Relaxed structures from a DFT study of C on Si's site near the interface of nitrided SiO2 on 4H-SiC(11-20)

They can include metastable forms and reference structures, such as a clean host or a free molecule. Learned potentials proposed many of the starting structures, and made any amorphous part.

A periodic cell (C137H8N24O120Si213, charge -2), relaxed in HSE06:
502
Lattice="10.6618 10.0772 0 -10.6618 10.0772 0 0.2082 1.0451 27.3764" pbc="T T T"
Si -7.967 10.18 0.591
Si 2.65 10.221 0.632
C -7.938 12.157 0.593
C 2.737 12.178 0.587
Si 0.972 2.845 0.682
Si -0.69 5.363 0.707
Si -4.446 7.792 0.716
C -4.26 9.662 0.674
C 6.341 9.652 0.745
Si -2.599 10.467 0.724
Si 0.965 12.946 0.663
Si -0.694 15.458 0.708
Si 4.586 5.215 0.847
Si 0.956 7.814 0.805
Si 6.21 7.774 0.754
Si 8.066 10.447 0.777
Si -4.398 12.89 0.819
Si 6.289 12.886 0.813
Si 4.622 15.32 0.792
Si 0.957 17.917 0.791
N -4.421 4.552 0.916
N 0.889 4.617 0.88
N -5.987 6.963 0.9
N -0.629 7.113 0.923
N -9.634 9.587 0.861
N 1.028 9.577 0.882
N -2.794 12.216 0.925
N 7.875 12.19 0.945
N -4.443 14.646 0.936
N 0.888 14.704 0.87
N -0.634 17.199 0.924
N 4.64 6.979 0.959
C -6.906 9.562 1.887
C -1.713 4.644 2.141
C 3.639 9.629 2.149
Si -5.289 10.274 2.15
C 0.052 12.189 2.148
C -1.712 14.736 2.145
C 0.063 2.114 2.174
Si -1.725 2.75 2.207
Si 1.832 5.225 2.239
Si -3.485 5.262 2.211
C -3.437 7.148 2.161
C 1.894 7.118 2.245
C 7.233 7.15 2.182
Si 3.662 7.718 2.24
Si -6.982 7.789 2.159
Si -1.67 7.782 2.194
C -1.673 9.685 2.166
C 9.033 9.691 2.206
Si -10.469 10.302 2.235
Si 0.091 10.298 2.193
Si 5.399 10.312 2.228
Si -1.744 12.842 2.192
Si 3.596 12.802 2.22
C 3.596 14.689 2.226
Si -3.487 15.338 2.225
Si 1.841 15.352 2.212
C 1.908 17.219 2.22
Si -1.644 17.871 2.212
C 3.572 4.54 2.285
C -5.306 12.167 2.263
C 5.357 12.192 2.268
Si -7.112 12.631 2.284
Si -0.834 5.265 3.741
C -6.143 7.172 3.748
Si -4.37 7.794 3.726
C -4.374 9.676 3.711
Si -2.604 10.311 3.726
Si 2.73 10.278 3.724
C 2.699 12.177 3.739
Si 0.927 12.824 3.73
Si -0.814 15.374 3.737
Si 0.917 2.725 3.782
C -4.374 4.648 3.767
C 0.938 4.625 3.779
Si 4.494 5.234 3.786
C 4.531 7.147 3.792
C -0.82 7.169 3.763
Si 0.967 7.774 3.768
Si 6.314 7.779 3.752
C 0.952 9.669 3.757
C 6.308 9.673 3.751
C -9.572 9.752 3.827
Si 8.105 10.312 3.767
C -2.596 12.215 3.759
C 8.068 12.217 3.773
Si -4.398 12.815 3.767
Si 6.281 12.832 3.776
C -4.371 14.716 3.778
C 0.949 14.713 3.754
Si 4.498 15.359 3.757
C -0.783 17.285 3.771
Si 1.03 17.929 3.758
C -8.038 11.996 3.885
C -8.326 10.542 4.429
Si -7.061 7.857 5.238
C -7.163 9.754 5.19
Si -5.345 10.315 5.209
C 0.022 2.145 5.32
Si -1.73 2.759 5.311
C 3.601 4.628 5.316
C -1.73 4.65 5.286
Si -3.501 5.285 5.291
Si 1.829 5.262 5.303
C -3.488 7.175 5.275
C 1.849 7.161 5.303
C 7.195 7.169 5.289
Si -1.717 7.794 5.285
Si 3.628 7.782 5.302
C -1.721 9.683 5.275
C 3.624 9.673 5.276
C 8.967 9.697 5.308
Si -10.513 10.34 5.313
Si 0.056 10.309 5.284
Si 5.405 10.306 5.282
C -5.294 12.209 5.293
C 0.052 12.203 5.279
C 5.383 12.202 5.299
Si -7.088 12.809 5.315
Si -1.723 12.834 5.286
Si 3.605 12.826 5.276
C -1.713 14.725 5.275
C 3.608 14.713 5.287
Si -3.489 15.351 5.296
Si 1.836 15.358 5.282
C 1.85 17.246 5.296
Si -1.688 17.895 5.295
Si -8.007 10.352 6.733
Si 0.934 2.76 6.832
C -4.398 4.656 6.827
C 0.935 4.651 6.841
Si -0.836 5.281 6.819
Si 4.498 5.268 6.835
C -6.175 7.205 6.801
C -0.827 7.175 6.823
C 4.512 7.167 6.841
Si -4.4 7.812 6.791
Si 0.95 7.793 6.822
Si 6.289 7.795 6.814
C -4.429 9.696 6.779
C 0.946 9.682 6.829
C 6.28 9.683 6.825
Si -2.639 10.318 6.795
Si 2.722 10.313 6.812
Si 8.061 10.318 6.821
C -2.62 12.212 6.825
C 2.716 12.206 6.821
C 8.033 12.216 6.846
Si -4.402 12.829 6.815
Si 0.941 12.834 6.811
Si 6.264 12.842 6.827
C -4.386 14.721 6.832
C 0.945 14.721 6.822
Si -0.828 15.357 6.813
Si 4.488 15.378 6.808
C -0.822 17.244 6.831
Si 0.951 17.877 6.826
C -9.741 9.663 6.882
C -7.958 12.23 6.868
Si -3.504 5.289 8.349
C -3.5 7.182 8.333
Si -7.057 7.827 8.341
Si -1.725 7.8 8.342
C -7.078 9.706 8.349
C -1.734 9.689 8.343
Si -5.309 10.32 8.323
Si 5.386 10.32 8.346
Si 1.832 15.359 8.35
C 0.04 2.132 8.375
Si -1.731 2.758 8.37
C -1.731 4.65 8.359
C 3.606 4.653 8.376
Si 1.83 5.279 8.361
C 1.842 7.175 8.357
C 7.175 7.172 8.351
Si 3.617 7.797 8.363
C 3.608 9.687 8.36
C 8.934 9.687 8.373
Si 0.047 10.316 8.358
C -5.288 12.216 8.355
C 0.047 12.209 8.353
C 5.373 12.214 8.357
Si -7.064 12.838 8.377
Si -1.73 12.833 8.356
Si 3.602 12.841 8.355
C -1.723 14.721 8.355
C 3.606 14.73 8.351
Si -3.497 15.356 8.355
C 1.842 17.246 8.356
Si -1.711 17.876 8.351
Si 0.05 20.388 8.383
Si 0.927 2.753 9.901
C 0.933 4.645 9.897
C -4.394 4.655 9.889
Si -0.842 5.277 9.889
Si 4.499 5.284 9.893
C -6.155 7.184 9.886
C -0.825 7.174 9.878
C 4.513 7.181 9.905
Si -4.383 7.807 9.863
Si 0.953 7.797 9.879
Si 6.288 7.802 9.876
C -9.72 9.686 9.936
C -4.393 9.694 9.862
C 0.941 9.686 9.914
C 6.273 9.69 9.881
Si -7.942 10.317 9.891
Si -2.618 10.32 9.879
Si 2.718 10.318 9.896
Si 8.05 10.32 9.896
C -7.957 12.216 9.925
C -2.623 12.213 9.902
C 2.707 12.214 9.905
C 8.034 12.214 9.913
Si -4.401 12.839 9.877
Si 0.928 12.832 9.888
Si 6.261 12.844 9.882
C -4.39 14.729 9.895
C 0.937 14.719 9.888
Si -0.838 15.353 9.887
Si 4.495 15.367 9.877
C -0.82 17.247 9.886
Si 0.957 17.876 9.878
C 0.035 2.13 11.441
C -1.743 4.643 11.437
C 3.617 4.66 11.431
Si -3.515 5.29 11.419
Si 1.831 5.269 11.417
C -3.485 7.186 11.396
C 1.85 7.177 11.404
C 7.18 7.183 11.407
Si -7.031 7.804 11.426
Si -1.7 7.802 11.404
Si 3.631 7.801 11.437
C -7.054 9.699 11.449
C -1.726 9.694 11.425
C 3.607 9.699 11.446
C 8.937 9.693 11.44
Si -5.269 10.324 11.392
Si 5.394 10.326 11.402
C -5.284 12.226 11.413
C 0.037 12.207 11.427
C 5.375 12.227 11.414
Si -1.746 12.824 11.444
Si 3.588 12.845 11.44
C -1.74 14.718 11.435
C 3.616 14.736 11.419
Si 1.832 15.348 11.41
Si -3.511 15.364 11.423
C 1.851 17.253 11.404
Si -1.695 17.879 11.411
Si -1.747 2.748 11.453
Si 0.05 10.31 11.459
Si -7.074 12.842 11.45
Si 0.054 20.387 11.472
Si -0.82 5.286 12.938
C -0.771 7.173 12.936
Si -4.342 7.799 12.947
C -4.368 9.695 12.935
C 6.292 9.695 12.943
Si -0.818 15.363 12.937
C -0.769 17.249 12.942
Si 0.885 2.721 12.998
C 0.927 4.627 12.964
Si 4.478 5.292 12.982
C -6.106 7.173 12.996
C 4.556 7.175 13.006
Si 0.996 7.791 12.951
Si 6.322 7.799 12.956
Si -7.956 10.338 12.988
Si -2.592 10.3 12.987
Si 2.702 10.34 12.985
Si 8.07 10.3 12.998
C -8.001 12.223 13.035
C -2.646 12.205 13.024
C 2.66 12.224 13.023
C 8.013 12.206 13.032
Si -4.415 12.849 12.959
Si 0.885 12.799 12.988
Si 6.245 12.85 12.962
C -4.398 14.74 13.004
C 0.928 14.702 12.957
C 6.263 14.74 13.001
Si 4.478 15.369 12.972
Si 0.999 17.868 12.951
C 0.948 9.68 13.065
C 0.95 19.756 13.076
N -3.336 7.141 14.247
N 2.015 7.109 14.217
N -5.442 12.221 14.237
N 5.217 12.221 14.239
N 2.018 17.183 14.216
N -0.093 2.006 14.313
N 3.487 4.629 14.298
N -1.651 9.58 14.328
N 9.01 9.579 14.337
Si -5.316 10.46 14.347
N -0.091 12.082 14.303
N 3.488 14.704 14.289
N -3.333 17.218 14.254
Si -3.42 5.386 14.438
Si 1.879 5.375 14.386
Si -1.725 7.819 14.404
Si 5.342 10.46 14.352
Si 3.638 12.955 14.444
Si -3.417 15.462 14.44
Si 1.881 15.451 14.381
Si -1.722 17.895 14.41
Si -1.673 2.77 14.517
C -1.665 4.674 14.528
Si -7.072 7.823 14.452
Si 3.586 7.827 14.458
C -7.01 9.688 14.465
C 3.646 9.692 14.463
Si -0.067 10.333 14.545
Si -1.671 12.845 14.51
Si -7.021 12.954 14.45
C -1.663 14.748 14.528
Si -0.066 20.41 14.552
H -7.516 10.04 15.372
H 3.136 10.047 15.367
O -4.322 10.129 15.571
O 6.329 10.121 15.578
O 0.915 5.169 15.706
O -1.023 7.118 15.72
O 0.919 15.241 15.702
O -1.02 17.191 15.725
O -4.195 4.947 15.791
H -2.243 12.356 15.783
H 8.415 12.362 15.79
O -4.196 15.025 15.79
Si -0.684 5.512 15.89
O -6.492 7.322 15.887
O 4.163 7.336 15.897
Si -0.679 15.585 15.891
O -7.507 12.609 15.986
O 3.146 12.609 15.979
O 0.436 9.917 16.074
O 0.434 19.996 16.08
O 4.157 4.691 17.109
Si -4.287 10.019 17.149
O 4.158 14.76 17.107
Si 6.378 10.018 17.156
Si -4.925 15.138 17.203
Si 5.737 15.133 17.205
O -1.114 5.084 17.391
Si -6.039 7.596 17.406
Si 4.624 7.6 17.416
Si -7.324 13.409 17.397
Si 3.339 13.402 17.392
O -1.101 15.156 17.395
O -5.546 9.121 17.598
O 5.119 9.124 17.618
O -2.92 9.333 17.598
O 7.746 9.332 17.6
O -4.836 6.569 17.749
O 5.829 6.573 17.747
Si 0.529 9.976 17.706
Si 0.529 20.059 17.709
O -4.266 11.489 17.767
O 6.409 11.491 17.765
O 0.419 1.448 18.138
O 1.907 3.585 18.071
O 0.423 11.52 18.134
O 1.913 13.655 18.078
O -4.254 14.084 18.219
O 6.405 14.081 18.225
O -8.723 9.418 18.266
O 1.933 9.407 18.273
O 3.417 17.41 18.446
O 3.421 7.329 18.457
O -0.605 9.169 18.549
O -6.439 12.6 18.495
O 4.225 12.586 18.485
O -0.6 19.248 18.555
Si -4.833 12.656 18.696
Si 5.83 12.65 18.696
Si 0.954 2.679 19.013
Si -0.787 5.036 18.969
Si -2.151 9.295 19.007
Si 8.516 9.294 19.011
Si 0.957 12.747 19.015
Si -0.776 15.109 18.973
O 0.44 6.039 19.318
Si -7.919 8.5 19.333
Si 2.736 8.49 19.344
O 0.451 16.112 19.326
O -0.347 3.547 19.411
O -0.34 13.619 19.416
O -2.763 8.036 19.807
O -2.76 18.109 19.806
O -2.04 5.508 19.888
O -2.407 10.604 19.933
O 8.256 10.601 19.94
O -2.032 15.582 19.888
O -6.717 9.305 20.044
O 3.931 9.294 20.067
O -4.349 12.435 20.202
O 6.303 12.418 20.205
O -8.85 12.288 20.291
O 1.807 12.265 20.295
O 1.793 7.88 20.51
O 1.796 17.973 20.499
Si 0.661 6.765 20.752
Si -2.223 6.869 20.769
Si -2.217 16.943 20.768
Si 0.671 16.855 20.752
Si -3.46 11.308 20.95
Si 7.197 11.296 20.956
O -0.754 7.397 21.23
O -0.75 17.474 21.229
O -4.529 10.181 21.431
O 6.138 10.156 21.433
Si -6.105 9.78 21.457
Si 4.559 9.775 21.471
O -6.943 11.101 21.817
O 3.751 11.119 21.815
Si -8.323 11.919 21.761
Si 2.358 11.915 21.759
O 1.019 5.683 21.902
O 1.041 15.789 21.913
O -3.187 6.624 22.027
O -3.185 16.697 22.025
O -2.604 12.063 22.098
O 8.034 12.052 22.116
O -9.513 11.058 22.448
O -6.327 8.578 22.503
O 4.322 8.593 22.541
O 1.201 11.034 22.476
O 2.671 13.233 22.645
O -0.982 4.093 22.678
O -7.988 13.223 22.658
O -0.963 14.195 22.664
O -3.641 14.305 22.942
O 7.001 14.307 22.935
Si -2.325 13.358 23.043
Si -2.352 3.273 23.057
Si 0.183 5.132 23.184
Si 0.197 15.234 23.187
Si -3.813 5.806 23.296
Si -3.805 15.881 23.297
O -5.344 6.321 23.546
O 5.318 6.312 23.544
Si -5.73 7.893 23.838
Si 4.947 7.884 23.85
O -0.471 6.347 23.988
Si -9.688 10.827 24.044
O -0.466 16.441 23.999
O 6.4 8.522 24.076
O -4.288 8.554 24.086
Si 1.03 10.834 24.074
Si 2.32 3.362 24.227
O 1.219 4.528 24.248
Si 2.337 13.459 24.214
O 1.236 14.622 24.248
O -0.523 10.717 24.413
O 10.079 10.74 24.394
O -8.854 9.531 24.472
O 1.912 9.585 24.545
O -2.074 12.846 24.557
O 8.528 12.852 24.583
O -2.955 5.98 24.663
O -2.951 16.066 24.664
O -9.056 12.111 24.794
O 1.643 12.133 24.815
O -1.77 8.249 25.021
O -3.072 10.511 25.044
Si -1.552 6.656 25.131
O -6.723 8.214 25.074
O 4.003 8.219 25.128
O 7.535 10.509 25.05
O -7.077 13.787 25.142
O 3.621 13.78 25.115
Si -1.55 16.738 25.143
O -1.778 18.334 25.073
Si -3.222 8.924 25.218
Si 7.425 8.921 25.235
Si -1.745 11.405 25.205
Si 8.865 11.404 25.213
Si -7.88 9.172 25.722
Si 2.853 9.164 25.791
O -7.362 10.524 26.465
O -1.106 6.13 26.591
O -3.713 8.354 26.631
O 6.894 8.375 26.646
O 3.402 10.474 26.632
O -1.111 16.199 26.598
Si -6.623 14.029 26.682
Si 4.069 14.026 26.651
H 0.423 3.595 26.826
O 1.899 8.357 26.812
O -1.422 11.433 26.775
O 9.17 11.377 26.788
H 0.442 13.68 26.798
O 1.867 18.441 26.783
O 4.114 5.583 26.896
O -5.061 13.53 26.855
O 5.617 13.497 26.86
O 4.148 15.646 26.858
H -4.62 11.053 27.18
H 6.029 11.054 27.225
